Relaxed surfaces of La8Rh7 (P-3m1)

Miller indices refer to the conventional cell with roughly a = 8.8 Å, c = 5.9 Å. A slab's termination, or an adsorbate's site, needn't be the most stable one. Unless it was free, the lattice is the bulk crystal's, which may come from another functional.

A (10-10) slab (16 La and 14 Rh atoms), relaxed in r2SCAN with the first 11 atoms held:
30
Lattice="5.9952 0 0 0 8.7377 0 0 0 29.5256" pbc="T T F"
Rh 0 0 12.865
Rh 2.998 0 12.865
Rh 2.998 4.369 12.865
La 1.55 2.162 14.139
La 1.55 6.575 14.139
La 4.547 0 15.387
La 4.445 4.369 15.412
Rh 0 2.184 16.648
Rh 2.998 2.184 16.648
Rh 0 6.553 16.648
Rh 2.998 6.553 16.648
La 4.528 4.369 8.036
La 4.45 0 8.074
Rh 2.953 2.2 9.072
Rh 5.989 2.219 9.098
Rh 2.953 6.537 9.072
Rh 5.989 6.518 9.098
La 1.457 0 10.375
La 1.532 4.369 10.372
La 4.439 2.171 11.562
La 4.439 6.567 11.562
La 1.528 0 17.899
La 1.454 4.369 17.912
La 4.44 2.215 19.117
La 4.44 6.523 19.117
Rh 2.739 0 20.44
Rh 3.119 4.369 20.534
Rh 0.007 4.369 20.592
La 1.577 2.311 21.498
La 1.577 6.427 21.498

A (0001) slab (32 La and 28 Rh atoms), relaxed in r2SCAN:
60
Lattice="8.7377 0 0 0 15.1341 0 0 0 27.6303" pbc="T T F"
Rh 6.562 3.689 8.218
Rh 0.084 7.515 8.243
Rh 2.285 11.401 8.214
La 0.043 10.092 9.246
La 4.4 2.518 9.296
La 8.67 2.581 9.292
La 2.141 6.329 9.276
La 6.598 6.267 9.267
La 4.329 10.117 9.302
La 2.215 13.789 9.297
La 6.551 13.875 9.394
Rh 4.351 7.589 10.613
Rh 8.703 15.104 10.616
Rh 2.177 3.76 10.702
Rh 6.548 11.389 10.706
Rh 4.377 15.125 10.71
Rh 6.509 3.761 10.973
Rh 8.731 7.593 10.977
Rh 2.178 11.344 10.974
La 2.184 1.273 12.213
La 4.32 5.043 12.241
La 6.557 8.856 12.235
La 6.53 1.25 12.266
La 2.174 8.818 12.297
La 8.719 12.588 12.267
La 0.02 5.029 12.401
La 4.385 12.627 12.362
Rh 4.358 0.009 13.755
Rh 2.175 3.769 13.767
Rh 6.556 11.357 13.76
Rh 6.544 3.798 13.864
Rh 8.727 7.558 13.876
Rh 2.187 11.344 13.87
La 4.389 2.538 15.229
La 0.016 10.074 15.269
La 6.543 13.883 15.334
La 8.689 2.524 15.39
La 2.161 6.317 15.364
La 6.553 6.294 15.418
La 4.35 10.113 15.363
La 2.188 13.845 15.395
Rh 2.14 3.806 16.658
Rh 6.547 11.357 16.657
Rh 4.362 15.108 16.653
Rh 6.546 3.807 16.928
Rh 0.008 7.576 16.921
Rh 2.179 11.312 16.924
Rh 4.335 7.597 17.014
Rh 8.72 15.112 17.017
La 2.182 8.826 18.236
La 0.032 5.049 18.334
La 4.301 4.986 18.338
La 6.584 8.912 18.333
La 8.698 12.584 18.328
La 6.51 1.238 18.354
La 2.23 1.3 18.363
La 4.412 12.609 18.385
Rh 4.453 0.052 19.388
Rh 2.194 3.879 19.412
Rh 6.654 11.3 19.416
